Relaxed structures: Ccce AuSn4(010) on Fm-3m Au(100)

1 cell of AuSn4(010) on 5 of Au(100), with [100] along [01-3]; the film is strained by −0.2% and −0.5% in the plane and +0.5% along its normal. The learned potential PET-MAD placed the film on the substrate, for up to three pairs of terminations. DFT then relaxed up to 6 Å on each side of the interface, with the rest of the substrate held and the rest of the film rigid, and the same atoms of each slab alone.

The interface (34 Au and 16 Sn atoms), relaxed in r2SCAN+rVV10:
50
Lattice="2.9074 5.8147 0 -5.8147 2.9074 0 0 0 35.84" pbc="T T F"
Au -1.451 1.448 6.979
Au -4.358 4.355 6.979
Au -1.451 4.355 6.979
Au 1.456 4.355 6.979
Au -1.451 7.262 6.979
Au -2.906 2.9 9.015
Au 0.001 2.9 9.015
Au -2.906 5.807 9.015
Au 0.001 5.807 9.015
Au -2.906 8.715 9.015
Au -1.447 1.457 11.083
Au -4.354 4.364 11.083
Au -1.447 4.364 11.083
Au 1.46 4.364 11.083
Au -1.447 7.271 11.083
Au -0.001 0.023 13.129
Au -2.899 2.911 13.126
Au 0.011 2.92 13.139
Au -2.906 5.833 13.137
Au -0.012 5.822 13.135
Au -1.471 1.472 15.194
Au -4.342 4.372 15.179
Au -1.46 4.367 15.194
Au 1.446 4.411 15.176
Au -1.46 7.294 15.193
Au 0.024 2.944 17.214
Au -2.911 5.867 17.232
Au -0.028 0.049 17.252
Au -2.891 2.89 17.299
Au -0.048 5.81 17.321
Sn -4.282 4.482 19.349
Sn -1.498 1.237 19.496
Sn -1.262 4.241 19.542
Sn -1.633 7.295 19.472
Au 1.464 4.291 19.743
Sn -2.659 1.782 22.409
Sn -5.037 4.167 22.409
Sn 1.231 4.72 22.425
Sn -2.144 5.108 22.423
Au -0.698 3.195 23.962
Au -2.151 7.555 23.967
Sn -0.705 0.772 25.49
Sn -3.12 3.214 25.528
Sn -0.687 5.625 25.494
Sn -4.087 6.091 25.53
Sn -2.792 2.189 28.326
Sn 1.395 4.183 28.335
Sn -0.255 0.913 28.384
Sn -1.142 5.458 28.387
Au -3.607 4.639 28.804

The strained slab of Ccce AuSn4(010) alone (4 Au and 16 Sn atoms), relaxed in r2SCAN+rVV10:
20
Lattice="2.9074 5.8147 0 -5.8147 2.9074 0 0 0 23.04" pbc="T T F"
Au 0.768 6.082 6.66
Sn 0.316 1.076 7.133
Sn -1.686 5.273 7.138
Sn -2.945 2.712 7.223
Sn 1.574 3.638 7.222
Sn -2.622 1.712 10.009
Sn -5.031 4.153 10.011
Sn 1.247 4.644 10.007
Sn -2.157 5.113 10.015
Au -0.688 3.18 11.521
Au -2.141 7.54 11.526
Sn -0.695 0.757 13.049
Sn -3.11 3.199 13.087
Sn -0.677 5.61 13.053
Sn -4.077 6.076 13.089
Sn -0.245 0.898 15.943
Sn -2.782 2.174 15.885
Sn 1.405 4.168 15.894
Sn -1.132 5.443 15.946
Au -3.596 4.624 16.363
